Relaxed point defects in SbOF (Pnma)

Each is one defect in a periodic cell, named by the atoms that it adds and removes. Nearby atoms may have rearranged, and its site needn't be the most stable one. Unless it was free, the lattice is the bulk crystal's, which may come from another functional.

One F vacancy (F15O16Sb16, charge +1), loosely relaxed in r2SCAN+rVV10:
47
Lattice="0 8.1485 5.3604 0 8.1485 -5.3604 -8.8601 0 5.3604" pbc="T T T"
F -1.96 9.166 -3.123
Sb -5.044 7.095 -1.534
Sb -0.689 3.067 -1.194
Sb -0.591 7.113 -1.13
Sb -0.589 11.224 -1.129
O -0.435 5.06 -0.491
O -0.446 9.167 -0.461
O -0.437 13.276 -0.49
F -2.411 3.202 -0.262
F -2.323 7.12 -0.201
F -2.324 11.219 -0.204
O -8.381 7.248 0.462
Sb -8.692 9.168 1.283
Sb -3.748 5.106 1.5
Sb -3.792 9.164 1.515
Sb -3.746 13.223 1.505
O -3.883 3.037 2.194
O -3.887 7.134 2.214
O -3.884 11.196 2.215
O -3.881 15.292 2.194
F -2.032 9.164 2.378
F -2.022 5.087 2.452
F -2.02 13.245 2.456
F -6.775 3.088 2.894
F -6.779 7.127 2.892
F -6.778 11.205 2.898
O -4.963 1.017 3.137
O -4.899 5.085 3.154
O -4.921 9.165 3.174
O -4.899 13.244 3.157
Sb -5.041 3.084 3.832
Sb -5.06 7.126 3.852
Sb -5.057 11.202 3.852
Sb -0.691 7.123 4.166
O -0.84 9.168 4.942
F -2.412 6.989 5.102
F -6.477 5.022 5.565
F -6.462 9.163 5.644
F -6.48 13.309 5.565
O -8.381 2.939 5.824
O -8.333 7.102 5.892
O -8.334 11.232 5.894
Sb -8.177 5.064 6.54
Sb -8.18 13.272 6.541
Sb -8.2 9.167 6.572
Sb -3.869 9.163 6.824
F -6.775 7.09 8.249

One F vacancy (F15O16Sb16, charge -1), loosely relaxed in r2SCAN+rVV10:
47
Lattice="0 8.1485 5.3604 0 8.1485 -5.3604 -8.8601 0 5.3604" pbc="T T T"
F -2.176 9.171 -2.762
Sb -5.101 7.146 -1.46
Sb -0.665 7.155 -1.255
Sb -0.661 11.179 -1.259
Sb -0.558 2.998 -1.158
O -0.519 5.107 -0.524
O -0.593 9.167 -0.509
O -0.514 13.228 -0.53
F -2.41 7.12 -0.31
F -2.408 11.221 -0.317
F -2.261 2.935 -0.143
O -8.205 7.051 0.418
Sb -7.723 9.166 1.08
Sb -3.838 5.067 1.525
Sb -3.916 9.166 1.467
Sb -3.835 13.263 1.528
O -3.977 3.046 2.226
O -4.012 7.121 2.165
O -4.009 11.209 2.165
O -3.971 15.284 2.23
F -2.161 9.165 2.442
F -2.109 5.104 2.452
F -2.107 13.227 2.455
F -6.814 3.066 2.926
F -6.797 7.081 2.975
F -6.795 11.248 2.975
O -4.999 1.017 3.183
O -4.931 5.082 3.211
O -4.955 9.166 3.199
O -4.929 13.248 3.212
Sb -5.104 3.033 3.9
Sb -5.055 7.128 3.878
Sb -5.053 11.202 3.878
Sb -0.558 7.189 4.201
O -0.217 9.167 4.811
F -2.256 7.252 5.222
F -6.457 5.203 5.626
F -6.525 9.165 5.601
F -6.455 13.125 5.626
O -8.21 3.136 5.783
O -8.376 7.16 5.769
O -8.376 11.173 5.769
Sb -8.246 5.115 6.484
Sb -8.293 9.167 6.49
Sb -8.246 13.219 6.48
Sb -3.815 9.165 6.903
F -6.81 7.111 8.284

One F vacancy (F15O16Sb16, charge -2, atomic moments summing to 0.5 μB), loosely relaxed in r2SCAN+rVV10:
47
Lattice="0 8.1485 5.3604 0 8.1485 -5.3604 -8.8601 0 5.3604" pbc="T T T"
F -2.177 9.169 -2.78
Sb -5.15 7.154 -1.429
Sb -0.664 7.151 -1.271
Sb -0.661 11.181 -1.27
Sb -0.568 2.999 -1.173
O -0.508 5.107 -0.547
O -0.559 9.167 -0.537
O -0.506 13.225 -0.544
F -2.388 7.126 -0.262
F -2.388 11.211 -0.265
F -2.231 2.918 -0.057
O -8.199 7.041 0.398
Sb -7.724 9.167 1.07
Sb -3.859 5.055 1.533
Sb -3.924 9.166 1.452
Sb -3.859 13.277 1.533
O -4.003 7.118 2.174
O -4.003 11.215 2.174
O -3.99 3.042 2.264
O -3.987 15.29 2.267
F -2.109 5.098 2.424
F -2.147 9.167 2.394
F -2.108 13.236 2.425
F -6.832 3.077 2.834
F -6.795 7.085 2.91
F -6.796 11.245 2.914
O -5.014 1.017 3.215
O -4.93 5.084 3.237
O -4.936 9.166 3.204
O -4.929 13.248 3.237
Sb -5.149 3.029 3.929
Sb -5.059 7.129 3.885
Sb -5.059 11.203 3.884
Sb -0.568 7.183 4.192
O -0.166 9.167 4.761
F -2.226 7.269 5.315
F -6.513 9.164 5.633
F -6.451 5.205 5.676
O -8.364 7.156 5.747
F -6.449 13.125 5.68
O -8.202 3.143 5.756
O -8.364 11.175 5.75
Sb -8.261 5.115 6.486
Sb -8.296 9.165 6.49
Sb -8.26 13.218 6.489
Sb -3.84 9.165 6.922
F -6.831 7.099 8.193

One O vacancy (F16O15Sb16, charge +2), loosely relaxed in r2SCAN+rVV10:
47
Lattice="0 8.1485 5.3604 0 8.1485 -5.3604 -8.8601 0 5.3604" pbc="T T T"
F -2.122 9.168 -2.836
Sb -5.107 7.199 -1.516
Sb -0.657 7.131 -1.161
Sb -0.659 11.198 -1.16
Sb -0.684 3.059 -1.147
O -0.518 5.085 -0.473
O -0.494 9.164 -0.477
O -0.518 13.243 -0.471
F -2.4 3.146 -0.119
F -2.346 7.133 -0.101
F -2.347 11.2 -0.1
F -6.479 9.16 0.043
O -8.283 7.132 0.42
Sb -8.165 9.164 1.116
Sb -3.578 9.162 1.281
Sb -3.748 4.998 1.5
Sb -3.747 13.339 1.498
O -3.983 3.085 2.147
O -3.985 15.248 2.144
F -1.897 9.163 2.27
O -4.198 7.608 2.354
O -4.202 10.707 2.362
F -2.095 5.158 2.505
F -2.093 13.182 2.502
F -6.771 3.11 2.859
F -6.87 7.11 3.005
F -6.872 11.216 3.013
O -4.933 1.017 3.09
O -4.836 5.17 3.193
O -4.836 13.158 3.189
Sb -5.105 2.983 3.849
Sb -5.173 6.982 3.953
Sb -5.172 11.349 3.957
Sb -0.685 7.122 4.216
O -0.618 9.165 4.957
F -2.402 7.037 5.244
F -6.44 9.162 5.437
F -6.432 5.126 5.507
F -6.434 13.2 5.508
O -8.282 3.047 5.778
O -8.296 7.12 5.795
O -8.299 11.208 5.797
Sb -8.176 5.098 6.491
Sb -8.14 9.164 6.486
Sb -8.177 13.231 6.494
Sb -3.742 9.168 6.807
F -6.772 7.07 8.215

One O vacancy (F16O15Sb16, charge +1, atomic moments summing to 0.5 μB), loosely relaxed in r2SCAN+rVV10:
47
Lattice="0 8.1485 5.3604 0 8.1485 -5.3604 -8.8601 0 5.3604" pbc="T T T"
F -2.098 9.169 -2.847
Sb -5.084 7.108 -1.525
Sb -0.65 3.064 -1.159
Sb -0.604 7.134 -1.167
Sb -0.604 11.193 -1.165
O -0.507 5.089 -0.468
O -0.471 9.164 -0.47
O -0.506 13.238 -0.468
F -2.383 3.092 -0.194
F -2.356 7.154 -0.222
F -2.356 11.177 -0.22
F -6.45 9.16 0.192
O -8.304 7.129 0.449
Sb -8.193 9.164 1.144
Sb -3.574 9.159 1.17
Sb -3.829 5.091 1.49
Sb -3.825 13.255 1.483
O -3.998 3.116 2.144
O -4 15.218 2.141
O -4.112 7.511 2.185
F -1.91 9.161 2.194
O -4.116 10.8 2.187
F -2.117 13.162 2.442
F -2.123 5.182 2.453
F -6.785 3.102 2.882
F -6.852 7.213 3.067
F -6.849 11.115 3.06
O -4.894 1.017 3.176
O -4.891 5.244 3.171
O -4.881 13.084 3.169
Sb -5.085 3.082 3.838
Sb -5.079 7.236 3.921
Sb -5.078 11.104 3.915
Sb -0.648 7.115 4.202
O -0.546 9.164 4.902
F -2.379 7.092 5.169
F -6.468 5.131 5.602
F -6.467 13.19 5.595
F -6.47 9.16 5.685
O -8.305 3.05 5.809
O -8.355 7.122 5.867
O -8.354 11.203 5.867
Sb -8.213 5.091 6.536
Sb -8.21 13.235 6.535
Sb -8.225 9.163 6.58
Sb -3.778 9.173 6.863
F -6.784 7.071 8.242

One Sb vacancy (F16O16Sb15, charge -3), loosely relaxed in r2SCAN+rVV10:
47
Lattice="0 8.1485 5.3604 0 8.1485 -5.3604 -8.8601 0 5.3604" pbc="T T T"
F -2.134 9.166 -2.664
Sb -4.968 7.17 -1.516
Sb -0.542 7.124 -1.218
Sb -0.54 11.21 -1.218
Sb -0.695 2.774 -0.96
O -0.423 5.14 -0.568
O -0.42 13.194 -0.565
O -0.548 9.168 -0.458
F -2.528 3.362 -0.4
F -2.322 7.049 -0.312
F -2.322 11.289 -0.314
F -5.754 9.16 0.466
O -8.647 7.124 0.736
Sb -3.861 5.104 1.439
Sb -3.816 9.168 1.379
Sb -3.864 13.231 1.437
O -3.884 3.062 2.135
O -4.008 7.119 2.103
O -4.009 11.216 2.103
O -3.889 15.271 2.133
F -2.084 5.147 2.277
F -2.087 13.191 2.275
F -1.992 9.169 2.398
F -6.712 3.011 2.965
F -6.785 7.129 2.964
F -6.787 11.208 2.964
O -4.869 1.018 3.098
O -4.891 5.079 3.161
O -4.797 9.168 3.174
O -4.895 13.255 3.159
Sb -4.966 3.015 3.843
Sb -5.032 7.153 3.825
Sb -5.034 11.185 3.825
Sb -0.694 7.403 4.401
F -2.526 6.821 4.968
O -1.309 9.164 5.116
F -6.519 4.894 5.626
F -6.442 9.163 5.571
F -6.517 13.43 5.634
O -8.258 7.175 5.785
O -8.258 11.159 5.786
O -8.654 3.058 6.099
Sb -8.307 4.993 6.517
Sb -8.214 9.166 6.509
Sb -8.307 13.338 6.524
Sb -3.645 9.167 6.836
F -6.717 7.173 8.331

One Sb vacancy (F16O16Sb15, charge -2, atomic moments summing to 0.8 μB), loosely relaxed in r2SCAN+rVV10:
47
Lattice="0 8.1485 5.3604 0 8.1485 -5.3604 -8.8601 0 5.3604" pbc="T T T"
F -2.108 9.171 -2.733
Sb -4.971 7.142 -1.569
Sb -0.581 7.128 -1.227
Sb -0.58 11.204 -1.229
Sb -0.666 2.81 -0.957
O -0.506 5.175 -0.524
O -0.517 9.165 -0.501
O -0.505 13.156 -0.529
F -2.536 3.311 -0.406
F -2.365 7.18 -0.277
F -2.366 11.158 -0.286
F -5.687 9.162 0.64
O -8.561 7.093 0.692
Sb -3.823 5.11 1.411
Sb -3.823 13.224 1.412
Sb -3.921 9.168 1.586
O -3.87 3.081 2.108
O -4.057 7.183 2.123
O -4.065 11.152 2.117
O -3.865 15.254 2.113
F -2.085 5.196 2.299
F -2.094 9.176 2.349
F -2.084 13.134 2.296
F -6.689 3.04 2.866
F -6.814 7.123 2.996
F -6.817 11.222 3.002
O -4.845 1.019 3.093
O -4.871 5.105 3.128
O -4.868 13.231 3.13
O -4.873 9.168 3.317
Sb -4.97 3.044 3.79
Sb -5.089 7.108 3.895
Sb -5.09 11.231 3.894
Sb -0.669 7.373 4.398
F -2.535 6.875 4.971
O -1.196 9.164 5.084
F -6.504 4.934 5.612
F -6.374 9.161 5.628
F -6.497 13.377 5.599
O -8.222 7.188 5.734
O -8.224 11.144 5.735
O -8.587 3.092 6.076
Sb -8.298 5.036 6.511
Sb -8.188 9.165 6.467
Sb -8.292 13.298 6.501
Sb -3.638 9.165 6.809
F -6.688 7.142 8.226

One interstitial F atom (F17O16Sb16, charge +1), loosely relaxed in r2SCAN+rVV10:
49
Lattice="0 8.1485 5.3604 0 8.1485 -5.3604 -8.8601 0 5.3604" pbc="T T T"
F -1.984 9.052 -3.101
Sb -5.109 7.028 -1.446
Sb -0.574 3.014 -1.173
Sb -0.571 11.168 -1.211
Sb -0.726 7.081 -1.109
F -2.925 11.163 -0.89
O -0.484 5.074 -0.479
O -0.716 9.244 -0.37
O -0.717 13.092 -0.361
F -2.334 3.009 -0.315
F -2.483 7.033 -0.211
F -5.338 11.156 -0.013
F -6.502 8.86 0.372
O -8.567 7.025 0.61
Sb -8.247 9.111 1.222
Sb -3.747 5.169 1.433
Sb -3.836 9.163 1.573
Sb -3.83 13.156 1.574
O -3.831 3.012 1.86
O -4.004 7.09 2.235
O -3.99 15.229 2.24
F -1.98 5.13 2.27
O -3.91 11.163 2.348
F -2.119 9.079 2.551
F -2.119 13.24 2.557
F -6.801 6.963 2.95
F -6.584 3.012 2.963
F -6.852 11.141 3.002
O -4.994 9.124 3.23
O -5.012 13.198 3.214
O -4.677 1.077 3.264
O -4.673 4.948 3.266
Sb -4.743 3.013 3.563
Sb -5.106 7.139 3.921
Sb -5.121 11.156 3.961
Sb -0.717 7.098 4.252
O -0.454 9.109 4.871
F -2.472 7.163 5.149
F -6.545 5.318 5.617
F -6.593 8.983 5.576
F -6.596 13.347 5.565
O -8.207 11.167 5.741
O -8.346 3.018 5.874
O -8.573 7.162 5.966
Sb -8.237 5.074 6.563
Sb -8.294 9.165 6.572
Sb -8.288 13.168 6.575
Sb -3.755 9.007 6.793
F -6.793 7.221 8.286

One interstitial F atom (F17O16Sb16, charge -1), loosely relaxed in r2SCAN+rVV10:
49
Lattice="0 8.1485 5.3604 0 8.1485 -5.3604 -8.8601 0 5.3604" pbc="T T T"
F -2.047 9.103 -2.969
Sb -5.013 7.136 -1.584
Sb -0.722 3.051 -1.2
Sb -0.592 7.143 -1.199
Sb -0.675 11.201 -1.153
O -0.543 5.09 -0.503
O -0.475 9.15 -0.483
O -0.477 13.249 -0.481
F -2.369 7.162 -0.348
F -2.309 3.053 -0.05
F -6.55 9.068 -0.052
F -2.443 11.202 -0.127
O -8.388 7.143 0.501
Sb -8.152 9.192 1.077
Sb -3.765 5.1 1.427
Sb -3.704 9.281 1.514
Sb -3.707 13.123 1.513
F -5.877 11.203 1.789
O -3.887 3.052 2.145
O -3.935 7.141 2.085
O -3.936 15.261 2.086
F -2.044 5.154 2.386
F -1.944 8.984 2.361
F -1.943 13.42 2.351
O -3.486 11.202 2.462
F -6.764 3.053 2.794
F -6.763 7.157 2.869
O -4.903 1.014 3.083
O -4.901 5.092 3.084
O -4.881 9.164 3.129
O -4.88 13.239 3.131
F -7.402 11.207 3.608
Sb -5.225 11.202 3.708
Sb -5.053 3.054 3.777
Sb -5.014 7.12 3.774
Sb -0.592 7.107 4.162
O -0.544 9.161 4.858
F -2.372 7.093 5.005
F -6.549 5.177 5.308
F -6.52 9.179 5.597
F -6.522 13.214 5.603
O -8.292 3.051 5.697
O -8.384 7.107 5.858
O -8.583 11.199 6.002
Sb -8.153 5.057 6.438
Sb -8.237 9.161 6.561
Sb -8.241 13.235 6.565
Sb -3.765 9.156 6.788
F -6.762 7.094 8.233

One interstitial O atom (F16O17Sb16, charge -2), loosely relaxed in r2SCAN+rVV10:
49
Lattice="0 8.1485 5.3604 0 8.1485 -5.3604 -8.8601 0 5.3604" pbc="T T T"
F -2.107 9.037 -2.866
Sb -0.635 7.176 -1.252
Sb -0.757 11.294 -1.164
Sb -0.689 3.015 -1.136
O -0.487 9.178 -0.569
O -0.538 5.099 -0.516
O -0.478 1.085 -0.369
F -2.397 7.15 -0.382
O -0.595 13.288 -0.421
F -6.648 9.011 -0.258
F -2.514 11.187 -0.127
F -2.285 3.059 0.005
O -8.334 7.114 0.594
Sb -7.851 9.442 1.248
Sb -3.89 5.035 1.426
Sb -3.778 13.104 1.472
Sb -3.81 9.295 1.561
O -5.943 10.328 1.845
O -4.04 7.019 2.068
O -3.982 15.17 2.1
O -3.932 2.966 2.178
F -1.898 9.044 2.213
F -2.155 5.102 2.361
O -3.61 11.216 2.411
F -2.047 13.36 2.403
F -6.811 2.94 2.797
F -6.679 7.345 3
O -5.137 13.143 2.954
O -4.92 0.918 3.114
O -5.005 4.981 3.096
F -7.525 11.571 3.425
O -4.378 9.041 3.469
Sb -5.366 11.094 3.617
Sb -5.12 15.194 3.741
Sb -5.11 2.973 3.798
Sb -4.912 7.075 3.855
Sb -0.548 7.276 4.302
F -2.344 7.212 5.136
F -6.531 5.234 5.52
F -6.57 9.221 5.565
O -8.202 3.138 5.742
F -6.561 13.174 5.663
O -8.424 7.156 5.806
O -8.604 11.219 5.94
Sb -8.248 5.181 6.488
Sb -8.313 9.21 6.515
Sb -8.304 13.282 6.587
Sb -3.772 9.108 6.824
F -6.837 7.127 8.149

One interstitial O atom (F16O17Sb16, charge -1, atomic moments summing to 0.8 μB), loosely relaxed in r2SCAN+rVV10:
49
Lattice="0 8.1485 5.3604 0 8.1485 -5.3604 -8.8601 0 5.3604" pbc="T T T"
F -2.038 9.053 -2.844
Sb -0.638 7.22 -1.235
Sb -0.719 3.098 -1.126
Sb -0.743 11.312 -1.132
O -0.413 9.241 -0.577
O -0.538 5.125 -0.505
F -6.745 9.108 -0.481
O -0.503 13.385 -0.382
O -0.576 1.11 -0.319
F -2.383 7.225 -0.347
F -2.352 3.129 -0.058
F -2.453 11.198 -0.047
O -8.263 7.25 0.621
Sb -7.885 9.379 1.07
Sb -3.859 5.012 1.441
Sb -3.794 13.091 1.462
Sb -3.79 9.154 1.551
O -6.113 10.097 1.846
O -4.027 7.008 2.097
O -3.916 15.156 2.126
O -3.875 2.968 2.198
F -1.905 9.032 2.223
O -3.801 11.145 2.292
F -2.13 5.123 2.392
F -2.077 13.208 2.448
F -6.776 2.952 2.762
O -5.148 13.131 2.945
F -6.707 7.307 3.023
O -4.879 0.912 3.108
O -4.997 4.972 3.099
F -7.536 11.598 3.373
O -4.399 9.017 3.462
Sb -5.423 11.026 3.589
Sb -5.115 15.169 3.721
Sb -5.09 2.956 3.794
Sb -4.939 7.045 3.877
Sb -0.555 7.266 4.317
F -2.331 7.184 5.156
F -6.564 5.234 5.531
F -6.537 9.215 5.584
F -6.526 13.219 5.671
O -8.265 3.137 5.784
O -8.456 7.193 5.838
O -8.554 11.28 5.962
Sb -8.262 5.221 6.522
Sb -8.266 9.231 6.537
Sb -8.235 13.269 6.627
Sb -3.713 9.098 6.842
F -6.814 7.134 8.089

One interstitial Sb atom (F16O16Sb17, charge +5), loosely relaxed in r2SCAN+rVV10:
49
Lattice="0 8.1485 5.3604 0 8.1485 -5.3604 -8.8601 0 5.3604" pbc="T T T"
F -1.957 9.08 -3.01
Sb -5.121 6.977 -1.405
Sb -0.691 3.026 -1.234
Sb -0.804 7.138 -1.089
Sb -0.814 11.188 -1.141
F -2.815 11.189 -0.614
O -0.674 9.112 -0.413
O -0.671 13.269 -0.424
O -0.862 1.219 -0.232
O -0.79 4.839 -0.247
F -2.495 7.051 -0.091
O -8.503 7.228 0.522
Sb -6.088 11.165 0.747
F -6.322 9.182 0.792
Sb -8.608 9.04 1.385
Sb -3.756 5.154 1.49
Sb -3.613 13.476 1.549
Sb -3.605 8.897 1.562
O -4.447 11.18 1.86
O -3.695 3.045 2.018
F -1.933 5.143 2.309
O -3.783 7.047 2.404
F -1.894 9.267 2.438
F -1.899 13.145 2.434
O -3.819 15.324 2.379
F -6.614 3.051 2.748
F -6.796 11.183 2.66
F -6.654 7.189 2.796
O -4.747 1.099 3.268
O -4.732 4.983 3.28
O -4.612 9.158 3.312
O -4.625 13.209 3.299
Sb -4.856 3.04 3.585
Sb -4.937 11.186 3.935
Sb -5.104 7.24 3.971
Sb -0.818 7.102 4.27
F -2.776 11.202 4.354
F -2.492 7.148 5.305
F -6.69 9.124 5.309
F -6.682 13.24 5.304
O -8.009 2.968 5.8
O -8.537 7.014 5.922
O -8.59 11.193 5.901
F -6.378 5.002 6.098
Sb -8.233 9.196 6.526
Sb -8.23 13.196 6.516
Sb -8.603 5.201 6.758
Sb -3.755 9.078 6.848
F -6.682 7.01 8.151

One interstitial Sb atom (F16O16Sb17, charge +3), loosely relaxed in r2SCAN+rVV10:
49
Lattice="0 8.1485 5.3604 0 8.1485 -5.3604 -8.8601 0 5.3604" pbc="T T T"
F -2.013 8.886 -3.073
Sb -0.461 11.203 -1.202
Sb -0.681 3.054 -1.134
Sb -0.711 7.142 -1.121
O -0.409 9.187 -0.496
O -0.406 13.219 -0.494
O -0.746 5.057 -0.301
F -2.494 7.279 -0.323
F -2.184 11.205 -0.234
F -6.796 9.108 0.36
O -8.632 7.093 0.665
Sb -3.745 5.175 1.263
Sb -8.638 8.936 1.427
Sb -3.687 9.164 1.516
Sb -3.686 13.235 1.513
O -3.395 3.049 1.935
O -4.025 7.116 2.024
O -4.02 15.282 2.025
F -2.018 5.366 2.291
O -3.737 11.2 2.301
F -1.977 13.376 2.449
F -1.978 9.025 2.451
F -6.833 7.142 2.781
F -6.689 11.198 2.796
O -4.883 1.182 2.888
O -4.884 4.919 2.889
O -4.837 9.15 3.179
O -4.84 13.25 3.175
Sb -4.37 3.051 3.625
Sb -5.107 7.11 3.716
Sb -5.107 15.292 3.713
F -6.747 3.053 3.83
Sb -4.923 11.2 3.906
Sb -0.706 7.114 4.242
F -2.531 11.202 4.874
F -2.489 6.983 5.04
O -0.739 9.2 5.058
F -6.474 8.908 5.533
F -6.467 13.488 5.538
F -6.806 5.155 5.714
O -8.082 11.202 5.734
Sb -6.386 3.059 5.856
O -8.375 3.055 6.005
O -8.645 7.164 6.028
Sb -8.137 9.211 6.539
Sb -8.135 13.194 6.542
Sb -3.741 9.075 6.621
Sb -8.646 5.322 6.789
F -6.833 7.108 8.137

One interstitial Sb atom (F16O16Sb17, charge +4, atomic moments summing to 0.9 μB), loosely relaxed in r2SCAN+rVV10:
49
Lattice="0 8.1485 5.3604 0 8.1485 -5.3604 -8.8601 0 5.3604" pbc="T T T"
F -2.038 9.115 -2.994
Sb -5.078 7.071 -1.484
Sb -0.656 3.032 -1.144
Sb -0.738 7.141 -1.091
Sb -0.691 11.191 -1.138
O -0.547 9.131 -0.433
F -2.519 11.197 -0.391
O -0.54 13.252 -0.44
O -0.796 1.115 -0.253
O -0.756 4.946 -0.261
F -2.468 7.15 -0.154
O -8.489 7.174 0.568
F -6.53 9.134 0.755
Sb -6.183 11.184 0.763
Sb -3.77 5.172 1.372
Sb -8.633 8.982 1.441
Sb -3.642 8.974 1.529
Sb -3.64 13.394 1.523
O -3.786 3.035 1.869
O -4.375 11.177 1.947
F -2.029 5.103 2.342
O -3.822 7.07 2.271
O -3.835 15.294 2.261
F -1.932 9.277 2.43
F -1.93 13.112 2.429
F -6.775 11.193 2.707
F -6.733 3.038 2.884
F -6.727 7.216 2.858
O -4.899 1.049 3.039
O -4.89 5.019 3.049
O -4.636 9.134 3.298
O -4.643 13.228 3.289
Sb -4.87 3.033 3.493
Sb -5.067 7.141 3.885
Sb -4.891 11.183 3.941
Sb -0.743 7.097 4.266
F -2.688 11.198 4.53
F -2.458 7.059 5.232
F -6.553 9.095 5.483
F -6.54 13.261 5.479
O -8.431 11.192 5.89
O -8.21 3.004 5.965
O -8.535 7.065 5.964
F -6.576 5.092 6.071
Sb -8.197 9.2 6.564
Sb -8.189 13.19 6.555
Sb -3.765 9.048 6.732
Sb -8.636 5.251 6.809
F -6.737 6.985 8.206

F in place of one Sb atom (F17O16Sb15, charge -2), loosely relaxed in r2SCAN+rVV10:
48
Lattice="0 8.1485 5.3604 0 8.1485 -5.3604 -8.8601 0 5.3604" pbc="T T T"
F -0.004 9.108 -4.368
F -2.248 9.176 -2.636
Sb -5.216 7.15 -1.503
Sb -0.691 7.161 -1.295
Sb -0.7 11.172 -1.303
Sb -0.548 3.108 -1.128
O -0.578 5.174 -0.566
O -0.634 13.155 -0.557
O -0.592 9.174 -0.54
O -0.44 0.994 -0.385
F -2.445 7.118 -0.389
F -2.468 11.202 -0.42
F -2.125 3.069 0.075
F -5.474 9.16 0.533
Sb -3.866 5.066 1.498
Sb -3.668 9.172 1.504
Sb -3.859 13.282 1.509
O -3.998 7.104 2.132
O -4.006 11.244 2.125
O -4.009 3.048 2.221
O -3.998 15.297 2.238
F -2.152 5.094 2.474
F -2.163 13.241 2.511
F -6.846 3.044 2.786
F -2.081 9.177 2.966
O -5.066 1.027 3.143
O -5.01 5.103 3.149
F -6.833 7.175 3.051
F -6.84 11.171 3.076
O -5.031 13.244 3.141
O -4.851 9.174 3.173
Sb -5.044 7.168 3.838
Sb -5.041 11.179 3.838
Sb -5.191 3.049 3.862
Sb -0.57 7.046 4.199
F -2.111 7.114 5.449
O -7.937 14.974 5.432
O -8 3.304 5.557
F -6.529 9.174 5.552
F -6.378 5.403 5.689
O -8.415 7.171 5.742
O -8.418 11.182 5.736
F -6.35 12.892 5.742
Sb -8.204 5.111 6.423
Sb -8.204 13.224 6.4
Sb -8.291 9.17 6.458
Sb -3.814 9.168 6.923
F -6.828 7.175 8.079

F in place of one Sb atom (F17O16Sb15, charge -4), loosely relaxed in r2SCAN+rVV10:
48
Lattice="0 8.1485 5.3604 0 8.1485 -5.3604 -8.8601 0 5.3604" pbc="T T T"
F -2.16 9.177 -2.633
Sb -5.002 7.201 -1.545
Sb -0.525 7.103 -1.184
Sb -0.512 11.191 -1.179
Sb -0.699 2.662 -0.873
O -0.391 5.141 -0.545
O -0.405 13.146 -0.535
F -2.582 3.413 -0.352
O -0.542 9.148 -0.412
F -2.323 7.02 -0.291
F -2.313 11.271 -0.292
F -5.669 9.333 0.665
O -8.793 7.105 0.857
Sb -3.752 9.196 1.446
Sb -3.859 5.115 1.458
Sb -3.839 13.244 1.475
O -3.994 7.131 2.138
O -3.848 3.074 2.152
F -2.065 5.169 2.244
O -3.918 11.226 2.184
O -3.843 15.274 2.169
F -2.041 13.214 2.257
F -1.882 9.173 2.438
F -6.658 3.103 2.843
F -6.739 7.154 2.967
F -6.705 11.215 2.993
O -4.894 1.027 3.082
O -4.836 5.086 3.209
O -4.811 13.265 3.234
O -4.671 9.179 3.274
Sb -4.979 3.004 3.833
Sb -4.996 7.152 3.872
Sb -4.963 11.198 3.897
F -8.028 0.949 4.363
Sb -0.715 7.509 4.482
F -2.625 6.77 5.021
O -1.591 9.162 5.255
F -6.441 9.148 5.51
F -6.543 4.803 5.668
F -6.558 13.514 5.652
O -8.232 7.159 5.807
O -8.226 11.134 5.816
O -8.764 3.043 6.22
Sb -8.171 9.147 6.539
Sb -8.331 4.978 6.555
Sb -8.34 13.328 6.556
Sb -3.614 9.179 6.797
F -6.641 7.067 8.131

F in place of one Sb atom (F17O16Sb15, charge -1, atomic moments summing to 0.8 μB), loosely relaxed in r2SCAN+rVV10:
48
Lattice="0 8.1485 5.3604 0 8.1485 -5.3604 -8.8601 0 5.3604" pbc="T T T"
F -0.124 9.112 -4.392
F -2.272 9.175 -2.593
Sb -5.203 7.148 -1.552
Sb -0.715 7.177 -1.252
Sb -0.728 11.158 -1.256
Sb -0.553 3.148 -1.116
O -0.621 5.184 -0.509
O -0.57 9.175 -0.508
O -0.681 13.147 -0.492
F -2.449 7.224 -0.282
F -2.473 11.095 -0.3
F -2.151 3.065 0.069
F -5.367 9.162 0.494
Sb -3.819 5.055 1.467
Sb -3.812 13.292 1.478
Sb -3.783 9.173 1.666
O -3.996 7.176 2.139
O -4.005 11.169 2.134
O -3.998 3.064 2.178
O -3.99 15.279 2.191
F -2.152 5.115 2.497
F -2.161 13.22 2.532
F -2.06 9.179 2.684
F -6.831 3.069 2.751
F -6.841 7.15 3.04
O -5.055 1.026 3.1
O -4.975 5.13 3.11
F -6.848 11.197 3.063
O -4.992 13.214 3.105
O -4.918 9.172 3.272
Sb -5.181 3.05 3.814
Sb -5.086 7.108 3.875
Sb -5.084 11.236 3.876
Sb -0.581 7.006 4.211
O -0.467 9.144 4.927
F -2.151 7.123 5.432
O -7.947 14.969 5.441
O -7.996 3.31 5.557
F -6.36 5.388 5.649
F -6.489 9.175 5.552
O -8.377 7.17 5.74
O -8.382 11.184 5.735
F -6.333 12.909 5.702
Sb -8.18 5.119 6.435
Sb -8.182 13.215 6.418
Sb -8.239 9.17 6.472
Sb -3.774 9.17 6.89
F -6.813 7.141 8.05

F in place of one Sb atom (F17O16Sb15, charge -3, atomic moments summing to 0.8 μB), loosely relaxed in r2SCAN+rVV10:
48
Lattice="0 8.1485 5.3604 0 8.1485 -5.3604 -8.8601 0 5.3604" pbc="T T T"
F -2.226 9.206 -2.618
Sb -5.097 7.184 -1.577
Sb -0.612 7.159 -1.22
Sb -0.548 11.272 -1.222
Sb -0.737 2.763 -0.904
O -0.451 5.171 -0.591
O -0.392 13.274 -0.552
O -0.541 9.227 -0.479
F -2.556 3.449 -0.299
F -2.375 7.115 -0.258
F -2.304 11.341 -0.271
F -5.241 9.188 0.626
O -8.779 7.146 0.995
Sb -3.883 5.107 1.452
Sb -3.846 13.223 1.49
Sb -3.546 9.117 1.642
O -3.921 3.073 2.148
O -4.076 7.124 2.137
O -3.898 11.225 2.236
O -3.879 15.272 2.176
F -2.111 5.156 2.286
F -2.046 13.233 2.273
F -1.514 8.27 2.727
F -6.753 3.116 2.861
F -6.699 11.118 2.922
F -6.788 7.204 2.991
O -4.989 1.029 3.054
O -4.902 5.083 3.19
O -4.883 13.253 3.209
O -4.586 9.164 3.37
Sb -5.052 3.018 3.816
Sb -5.056 7.11 3.899
Sb -5.01 11.206 3.905
Sb -0.7 7.573 4.632
F -2.579 6.85 4.982
O -1.539 9.227 5.267
F -6.442 9.176 5.421
F -6.551 4.928 5.608
O -8.274 7.204 5.743
O -8.216 11.217 5.739
F -6.559 13.562 5.687
O -8.645 3.088 6.1
Sb -8.337 5.051 6.491
Sb -8.153 9.185 6.453
Sb -8.332 13.323 6.569
Sb -3.686 9.175 6.819
F -6.693 7.05 8.025
F -8.027 8.945 9.631
